Relaxed crystal structures

Ba2SnSb2 (Immm), relaxed in r2SCAN+rVV10:
{"group": "Immm", "cell": {"a": 10.221, "b": 7.224, "c": 4.831}, "sites": [["Ba", "4f", 0.2172, 0.5, 0], ["Sn", "2a", 0, 0, 0], ["Sb", "4h", 0, 0.2946, 0.5]]}

BaSrSb3 (Imm2), relaxed in r2SCAN+rVV10:
{"group": "Imm2", "cell": {"a": 7.686, "b": 4.523, "c": 9.799}, "sites": [["Ba", "2b", 0, 0.5, 0.721], ["Sr", "2b", 0, 0.5, 0.2691], ["Sb", "2a", 0, 0, 0.003], ["Sb", "4c", 0.2019, 0, 0.4938]]}

BaPdSb2 (Cmcm), relaxed in r2SCAN+rVV10:
{"group": "Cmcm", "cell": {"a": 4.912, "b": 18.556, "c": 4.913}, "sites": [["Ba", "4c", 0, 0.1068, 0.25], ["Pd", "4c", 0, 0.3132, 0.25], ["Sb", "4c", 0, 0.4572, 0.25], ["Sb", "4c", 0, 0.7495, 0.25]]}
